Cs2RhF5 (P4/mmm)

This crystal was built from Cs2RhCl5 (P4/mmm; itself a constructed crystal) by replacing Cl by F.

We optimised the atoms and lattice with plane-wave r2SCAN in VASP, keeping the symmetry. We then ran the hybrid HSE06 (VASP) on the result. For comparison we relaxed it with PBEsol (GPAW) and the machine-learned potential SevenNet-0.

Computing times, on virtual CPUs of a shared Intel Xeon server
Method | k-points | One run
r2SCAN (VASP) | 6×6×10 | not given
PBEsol (GPAW) | 6×6×10 | 2.5 min on 8 CPUs
SCAN+rVV10 (VASP) | 6×6×10 | not given
HSE06 (VASP) | 6×6×8 | not given
SevenNet-0 | n/a | under 1 s on 1 CPU
PBEsol+DMFT (w2dynamics) | 8×6×6 | not given
One run is the wall time to compute the 8-atom cell from scratch, at fixed geometry with those k-points, plus any analysis of its bands, orbitals and charges, which differs between methods. HSE06 (VASP) takes its exact exchange from every second k-point along each axis. DMFT's k-points and times are for primitive cells, which can have fewer atoms, and one run covers its bands and all the iterations of its loop.

The density of states is a broadened average over interpolated bands, and can be 20% or more from the value at the Fermi level itself. The spins were started parallel, and another order may lie lower.

The crystal is tetragonal (P4/mmm). Its primitive cell in POSCAR format:
Cs2RhF5
1.0
6.5667 0 0
0 6.5667 0
0 0 4.0433
F Rh Cs
5 1 2
Direct
0 0 0.5
0.2136 0.2136 0
0.7864 0.7864 0
0.7864 0.2136 0
0.2136 0.7864 0
0 0 0
0 0.5 0.5
0.5 0 0.5

Band gap (eV): r2SCAN gives 0.69, HSE06 gives 2.55, PBEsol gives 0.00
Formation energy (eV/atom): r2SCAN gives −2.501, PBEsol gives −2.196, SevenNet-0 gives −2.252
Spin moment per atom (μB): r2SCAN gives 0.00, HSE06 gives 0.00, PBEsol gives 0.02
Volume per atom (Å³): r2SCAN gives 21.79, PBEsol gives 21.40, SevenNet-0 gives 22.67
Bulk modulus (GPa): SevenNet-0 gives 23
Density of states at E_F (states/eV per atom): PBEsol gives 0.87

In r2SCAN the gap is indirect; the valence edge is mainly Rh d and F p; the conduction edge is mainly Rh d. Dynamical mean-field theory (PBEsol+DMFT in w2dynamics; U = 4.5 eV and J = 0.67 eV on Rh d; a static U of 12 eV on F p) describes the paramagnet at 600 K. Such results depend on U and J, and a gap is typically 0.6 eV off. The paramagnet is an insulator, whose states are 85% Rh d just below the gap and 90% just above. It has a gap of about 2.3 eV and no large unscreened d moment.

At 0 K, SevenNet-0 finds no imaginary vibration in a supercell of 64 atoms.